Relaxed structures from a DFT study of interstitial O near the interface of amorphous Al2O3 on amorphous InGa3Zn2O8

They can include metastable forms and reference structures, such as a clean host or a free molecule. Learned potentials proposed many of the starting structures, and made any amorphous part.

A periodic cell (Al104Ga60In20O317Zn40, charge -2), relaxed in HSE06:
541
Lattice="11 11 0 -11 11 0 0 0 25.3497" pbc="T T T"
Ga -2.632 3.95 0.211
O -3.148 9.382 0.219
O 7.857 9.361 0.208
Ga -2.631 14.927 0.209
O 0.269 9.902 0.262
O 0.276 20.892 0.263
In 2.516 3.895 0.432
In 2.531 14.893 0.387
O 5.573 7.197 0.646
O -5.405 7.183 0.66
Zn -3.497 11.334 0.745
Zn 7.52 11.304 0.691
Zn -7.418 11.692 0.704
Zn 3.592 11.67 0.67
Ga -1.433 9.104 0.921
Ga -5.468 16.245 0.943
Ga 5.541 16.243 0.948
Ga -1.426 20.082 0.913
Ga 3.453 7.346 0.984
Ga 3.453 18.327 0.972
O -2.058 5.502 1.125
O 3.675 5.47 1.123
O -2.073 16.498 1.111
O 3.684 16.457 1.097
In -0.027 6.208 1.231
O 1.515 7.727 1.17
O -5.225 14.183 1.228
O 5.782 14.184 1.184
In -0.038 17.185 1.24
O 1.51 18.704 1.168
O -2.035 2.863 1.583
Zn -0.087 2.873 1.638
O -1.96 13.861 1.553
Zn -0.028 13.868 1.635
O 0.315 0.989 1.71
O -7.714 10.095 1.732
O 3.276 10.109 1.738
O 0.345 11.979 1.727
O -8.03 13.307 1.708
O 2.964 13.297 1.659
Zn -9.559 9.677 1.871
Zn 1.423 9.711 1.884
O 8.957 10.538 2.13
O -2.037 10.561 2.14
O 6.262 11.348 2.184
O -4.755 11.368 2.24
O 0.723 4.478 2.295
O -1.144 7.816 2.307
O 0.738 15.48 2.326
O -1.153 18.799 2.309
Ga 6.03 13.097 2.604
Zn -2.717 6.413 2.746
O -7.06 7.79 2.74
Ga -4.989 13.122 2.702
Zn -2.752 17.389 2.736
O -5.013 5.527 2.775
O 3.935 7.819 2.764
O -5.011 16.554 2.751
O -3.759 8.01 3.073
O 7.23 7.999 3.111
Ga -0.73 11.408 3.139
Ga 10.271 11.386 3.11
Zn -2.326 3.652 3.277
Zn -2.236 14.668 3.251
Ga -5.385 7.303 3.371
Ga 5.6 7.29 3.395
Ga -7.14 9.862 3.448
Ga 2.823 13.016 3.446
Ga 3.839 9.853 3.454
In -3.725 10.017 3.494
In 7.266 10.007 3.47
Ga -8.13 13.03 3.513
O 0.358 9.855 3.584
O 0.349 20.834 3.559
O 0.903 6.744 3.843
O 4.643 13.544 3.843
Zn -6.279 15.576 3.823
O 7.269 13.426 3.927
O -3.631 13.477 3.861
Zn 4.774 15.598 3.916
O 0.899 17.726 3.87
Ga -0.332 19.077 3.947
Ga 1.214 4.819 4.032
Ga -0.322 8.101 3.951
O -6.346 13.559 3.957
O -8.122 11.335 4.119
O 2.87 11.349 4.124
Ga 1.232 15.807 4.069
Zn 2.77 18.108 4.242
O -1.03 1.82 4.265
O -2.335 5.234 4.277
Zn 2.763 7.127 4.291
O -0.994 12.846 4.294
O -2.26 16.256 4.265
O -5.585 9.641 4.38
O 5.405 9.725 4.393
O 1.697 2.939 4.551
O 3.034 5.207 4.553
O 1.749 13.947 4.558
O 3.069 16.204 4.595
O -8.048 8.869 4.979
O 2.938 8.903 5.019
Zn -9.421 10.273 5.047
O 8.603 10.65 4.957
O -2.381 10.689 4.953
Zn 1.591 10.341 5.105
O -5.851 7.138 5.178
O 5.117 7.197 5.201
Ga -2.755 12.537 5.197
Ga 8.281 12.494 5.211
O -5.116 15.391 5.412
Ga 5.462 13.439 5.548
O -0.993 8.048 5.624
O 5.895 15.239 5.612
O -0.931 19.102 5.653
O 0.438 4.707 5.751
O 0.497 15.701 5.81
Zn -0.3 2.864 5.858
Ga -5.568 13.624 5.856
Zn -0.358 13.918 5.911
Ga -6.424 8.767 5.977
Ga 4.584 8.819 5.988
O -4.464 12.103 5.965
O 6.606 12.116 6.084
In -3.189 15.953 6.147
In -3.192 4.957 6.183
O -2.279 2.84 6.486
In 2.353 3.92 6.477
Zn 4.879 5.797 6.485
O -2.296 13.87 6.484
In 2.403 14.841 6.491
Zn 4.786 16.811 6.494
Zn -0.273 6.358 6.564
Zn -0.214 17.381 6.606
In 9.042 9.546 6.727
In -1.866 9.623 6.728
O 0.607 10.288 6.707
O -7.25 13.248 6.726
O 4.035 13.433 6.726
O -10.05 10.51 6.781
O -6.486 10.363 6.989
O 4.514 10.413 7.004
O -3.886 9.166 7.243
O 7.059 9.146 7.252
Ga -4.7 10.806 7.268
Zn -8.748 11.892 7.27
O 0.968 2.473 7.406
O -1.822 5.709 7.446
Ga 6.285 10.801 7.381
O 0.967 13.448 7.428
O -1.795 16.717 7.414
O 1.319 7.06 7.465
O 1.288 18.223 7.471
O 3.527 5.092 7.63
O -4.67 5.897 7.69
O -4.997 14.173 7.662
O 3.467 16.121 7.684
O -4.582 16.923 7.697
O -6.718 7.978 7.763
O 4.246 8.016 7.806
Ga 0.872 8.749 7.792
Zn 1.52 11.587 7.779
Ga 0.957 19.957 7.806
O -2.095 11.326 8.077
O 8.853 11.26 8.054
Ga 4.443 12.917 8.43
O -0.874 8.832 8.455
Ga -6.354 13.016 8.476
In 8.079 13.198 8.492
In -3.113 13.306 8.504
O -0.823 20.019 8.505
Zn 2.911 6.646 8.648
Zn 2.837 17.758 8.628
Ga 3.881 9.746 8.692
Ga -7.048 9.761 8.734
O 6.128 12.166 8.681
In 6.189 7.739 8.822
In -4.784 7.771 8.781
O -4.824 11.908 8.771
O 2.059 9.501 8.934
O -7.666 11.727 8.93
O 3.161 11.737 8.908
Ga -5.257 15.651 9.016
O -8.82 9.369 9.064
Ga 5.612 15.789 9.081
Ga 0.432 2.634 9.184
O -3.761 3.949 9.233
Zn -2.09 5.102 9.236
Ga 0.415 13.718 9.21
Zn -2.056 16.148 9.217
O -1.283 3.185 9.491
O -1.296 14.176 9.456
O 5.5 9.673 9.642
O 4.526 14.304 9.628
Ga 9.651 10.908 9.748
O 0.298 11.862 9.716
O -3.623 15.081 9.682
O 1.645 3.894 9.829
O -5.532 9.51 9.785
Ga -1.416 11.013 9.789
O -6.433 14.28 9.802
O 1.657 14.936 9.829
O 0.245 0.88 9.859
O 4.95 6.196 9.921
Ga -1.468 7.905 9.912
Ga -1.413 18.946 9.912
O -6.041 6.249 9.982
O -3.16 7.236 9.958
O -3.128 18.345 9.976
Zn -9.04 11.046 10.242
O -0.726 17.296 10.23
O -0.794 6.255 10.296
Zn 1.939 11.042 10.383
O 8.237 11.979 10.539
Zn -4.711 11.13 10.61
Zn 6.319 11.228 10.559
O -2.776 12.028 10.614
O 2.273 6.886 10.661
O 2.328 17.894 10.728
Ga 3.122 14.341 10.82
Ga 3.109 3.326 10.853
O -1.217 9.492 10.963
O -1.183 20.475 11.018
In 0.83 5.378 11.142
In 0.851 16.424 11.171
O 2.998 9.814 11.369
O -8.041 9.877 11.416
In -1.844 2.576 11.624
O -8.534 12.761 11.579
O 2.477 12.771 11.561
In -1.901 13.696 11.579
Zn -3.239 6.294 11.737
Ga 4.38 6.361 11.684
Zn -3.224 17.3 11.703
Ga 4.333 17.417 11.717
Ga 2.23 8.286 11.919
O -0.008 14.566 11.948
O -0.014 3.529 11.977
O 3.547 15.663 12.042
Ga 2.228 19.347 11.952
O 3.498 4.685 12.069
O -5.643 12.007 12.095
O 5.344 12.028 12.061
O -2.757 4.46 12.153
O -2.653 15.553 12.27
O -4.985 6.92 12.406
O 6.033 6.936 12.365
Zn -7.344 11.243 12.547
Zn 3.689 11.184 12.547
Ga 1.075 1.558 12.818
Ga -1.163 9.088 12.803
O -0.697 12.173 12.833
Ga 1.09 12.585 12.832
O -0.711 1.119 12.864
O -2.526 7.842 12.937
Ga -1.155 20.082 12.857
O 3.504 7.463 13.001
O 0.632 8.312 12.963
O 3.487 18.493 13.045
O -2.518 18.836 12.975
O 0.633 19.314 13.004
O 0.641 5.631 13.258
O 0.65 16.643 13.283
Ga -4.789 12.884 13.413
Ga 6.2 12.871 13.41
Ga -4.289 8.241 13.518
Ga 6.721 8.233 13.521
O 1.978 11.101 13.541
O -9.044 11.103 13.573
O 8.037 13.123 13.619
O -2.953 13.152 13.645
Al 0.062 4.047 13.678
O -4.982 14.696 13.67
O 6.009 14.68 13.678
Al 0.036 15.062 13.659
Al -3.152 4.08 13.831
Zn 4.149 4.176 13.773
O -4.411 10.03 13.795
O 6.561 10.029 13.787
Zn 4.145 15.18 13.773
Al -3.143 15.096 13.884
O 1.287 2.86 14.088
O 1.282 13.893 14.087
Al 0.725 7.041 14.242
Al 0.732 18.047 14.281
O -1.27 10.04 14.374
O 9.729 10.021 14.439
O -1.432 4.034 14.608
Ga -1.541 11.982 14.557
Ga 9.462 11.951 14.591
O -1.417 15.055 14.65
O -3.475 5.601 14.794
Al 3.753 7.496 14.829
O -3.484 16.599 14.845
Al -7.245 7.508 14.865
O 4.228 5.713 15.053
O -5.193 7.618 15.108
O 5.8 7.612 15.1
O -7.61 9.313 15.125
O 3.379 9.302 15.099
O -5.451 12.377 15.128
O 5.532 12.365 15.116
O 4.234 16.717 15.051
Al -8.966 10.49 15.183
Al 2.028 10.49 15.169
O 2.099 6.777 15.26
O -0.654 7.287 15.277
Al 6.493 10.844 15.315
Al -4.494 10.853 15.316
O 2.106 17.78 15.295
O -0.641 18.28 15.329
O 3.326 3.435 15.507
O 3.329 14.439 15.502
Al -5.087 5.798 15.629
Al -2.201 6.495 15.731
Al -5.103 16.799 15.656
Al -2.195 17.493 15.752
O -0.432 1.906 15.911
Al 1.48 2.518 15.853
Al 2.581 5.126 15.894
Al -1.022 9.007 15.851
O -2.893 11.375 15.904
O 8.086 11.381 15.907
O -0.429 12.912 15.904
Al 1.47 13.527 15.855
Al 2.593 16.127 15.908
Al -1.009 19.994 15.931
O 0.681 9.674 16.046
O 0.891 4.281 16.146
O -2.675 8.228 16.095
O -8.669 11.974 16.076
O 2.321 11.979 16.051
O -2.682 19.216 16.12
O 0.705 20.664 16.065
Al -6.175 13.703 16.178
Al 4.829 13.706 16.167
O 0.907 15.286 16.181
Al -1.105 3.577 16.401
Al -1.106 14.577 16.419
O -5.216 9.815 16.521
O 5.772 9.806 16.519
O -5.138 15.127 16.5
O 5.873 15.13 16.484
Al -4.354 8.228 16.732
Al 6.636 8.221 16.744
Al 4.104 9.365 16.734
Al -6.882 9.378 16.753
O -1.938 5.19 16.931
O -2.825 2.876 16.955
O -6.888 7.663 17.014
O 4.105 7.656 17.008
O -2.828 13.877 16.958
O -1.945 16.191 16.963
O -4.232 6.384 17.171
O -4.26 17.384 17.198
Al -3.602 4.422 17.358
Al -3.61 15.421 17.371
Al -2.931 12.213 17.473
Al 8.063 12.216 17.476
O 2.717 5.319 17.634
O 2.935 10.206 17.625
O 2.734 16.321 17.647
O -8.045 10.208 17.659
O -6.598 12.949 17.675
O 4.403 12.947 17.661
O 1.635 2.539 17.827
Al 1.178 9.624 17.787
O 1.637 13.53 17.826
Al 1.204 20.625 17.796
Al -8.229 12.036 17.937
Al 2.769 12.031 17.923
O -0.71 20.115 18.139
O -0.605 3.472 18.229
Al 1.257 4.356 18.231
Al 2.957 6.989 18.16
O 1.496 7.961 18.233
O -0.697 9.119 18.174
O -0.605 14.466 18.236
Al 1.261 15.356 18.223
Al 2.962 17.994 18.165
O -4.36 11.622 18.334
O 6.637 11.617 18.33
O 1.497 18.962 18.25
O -4.063 8.544 18.462
O 6.93 8.543 18.474
O -1.54 11.822 18.492
O 9.461 11.824 18.486
Al 0.024 1.816 18.564
O 0.207 5.751 18.579
O -10.021 11.207 18.614
O 0.981 11.207 18.613
Al 0.025 12.812 18.566
O 0.206 16.747 18.584
Al -3.655 6.842 18.928
Al -3.66 17.84 18.943
Al -1.436 5.07 18.96
Al -0.157 7.449 18.964
Al -1.439 16.068 18.965
Al -0.158 18.442 18.967
O -3.398 4.786 19.079
O -1.915 6.87 19.094
O -3.405 15.783 19.093
O -1.918 17.871 19.108
Al 5.239 12.55 19.206
Al -5.762 12.553 19.218
Al -4.522 10.068 19.39
Al 6.475 10.063 19.402
Al -1.439 10.261 19.362
Al 9.569 10.262 19.35
O -6.179 9.362 19.648
O 4.809 9.364 19.64
O -7.497 11.933 19.68
O 3.51 11.927 19.662
O 3.561 6.817 19.788
O 3.566 17.825 19.794
O 1.953 4.27 20.039
O 1.955 15.269 20.035
O -4.942 6.446 20.086
O 6.053 6.444 20.102
O -4.944 13.91 20.14
O 6.064 13.913 20.122
O -2.94 10.084 20.228
O 8.071 10.091 20.22
O 0.56 1.896 20.281
O 0.56 12.895 20.281
Al -9.922 11.154 20.496
Al 1.068 11.152 20.496
Al -4.768 15.7 20.524
Al 6.239 15.704 20.514
Al -5.994 7.839 20.64
Al 4.999 7.841 20.634
O -8.808 9.745 20.595
O 2.183 9.745 20.594
O -5.179 11.465 20.627
O 5.829 11.469 20.622
O -1.127 4.712 20.683
O 0.282 7.497 20.682
Al -7.129 10.464 20.685
Al 3.859 10.461 20.672
O -1.127 15.704 20.687
O 0.282 18.494 20.685
Al 3.025 5.492 20.797
O -0.48 10.341 20.803
Al 3.027 16.491 20.79
O -0.468 21.331 20.791
Al 1.402 3.063 21.222
Al 1.406 14.062 21.217
O 4.447 4.589 21.378
O 4.454 15.59 21.361
Al 0.144 5.828 21.533
Al 1.819 8.151 21.534
Al -4.344 12.82 21.492
Al 6.673 12.826 21.47
Al 0.147 16.822 21.536
Al 1.825 19.149 21.531
O -4.65 8.596 21.599
O 6.351 8.617 21.57
O 1.905 6.258 21.921
O -7.312 8.24 21.882
O 3.684 8.234 21.879
Al -3.3 9.584 21.892
Al 7.712 9.583 21.88
O 1.91 17.257 21.917
O -3.729 4.883 22.027
O -2.669 13.348 21.98
O 8.344 13.355 21.973
O -3.732 15.876 22.033
Al -2.041 4.228 22.145
Al -2.05 15.213 22.141
O -8.238 13.457 22.25
O 2.771 13.45 22.233
O -9.895 11.385 22.293
O 1.101 11.391 22.291
O 0.515 4.005 22.387
O 0.531 15.006 22.388
O 4.006 10.949 22.467
O -6.992 10.952 22.485
Al -0.287 10.18 22.606
Al 4.222 14.383 22.636
Al -0.28 21.17 22.599
O -1.818 9.065 22.726
Al -6.788 14.39 22.663
O -1.813 20.055 22.718
O -1.125 6.042 22.767
O 7.206 11.104 22.841
O 5.712 13.45 22.831
O -1.12 17.033 22.772
O -3.808 11.109 22.853
O -5.303 13.449 22.855
O 0.899 8.823 23.036
Al -8.429 11.836 23.048
Al 2.572 11.832 23.038
O 0.903 19.816 23.036
Al -4.351 5.781 23.432
O -5.919 6.405 23.373
O 5.082 6.405 23.372
Al -4.356 16.768 23.436
Al -1.67 7.48 23.544
Al -6.704 7.925 23.475
Al 4.289 7.921 23.476
Al -5.537 10.827 23.528
Al 5.469 10.822 23.497
Al -2.481 12.37 23.474
Al 8.528 12.364 23.457
Al -1.672 18.47 23.542
O -1.672 3.779 23.934
O -0.977 11.486 23.874
O 10.026 11.477 23.869
O -1.672 14.762 23.925
O -3.344 7.122 24.025
O -3.348 18.112 24.017
Al 0.096 3.981 24.059
O -5.538 9.16 24.13
O 5.466 9.159 24.109
Al 0.093 14.974 24.054
O -6.904 14.483 24.425
O 4.108 14.478 24.394
O 2.964 8.03 24.629
O 2.964 19.021 24.627
O 2.161 11.548 24.69
O -8.84 11.567 24.703
O -4.308 4.595 24.817
Al 1.13 8.395 24.779
Al -5.248 13.597 24.795
Al 5.765 13.593 24.755
O -4.319 15.584 24.825
Al 1.128 19.379 24.775
O -5.831 11.864 24.921
O 5.174 11.862 24.889
O -3.429 12.918 24.875
O 7.579 12.907 24.855
O 0.972 5.16 25.006
O -0.661 7.714 24.984
Al -4.347 8.207 25.048
Al 6.645 8.2 25.032
O 0.588 13.593 25.039
O 0.962 16.152 25.011
O -0.664 18.705 24.983
O 0.563 2.599 25.052
Al 0.442 0.753 25.207
Al 0.446 11.752 25.209
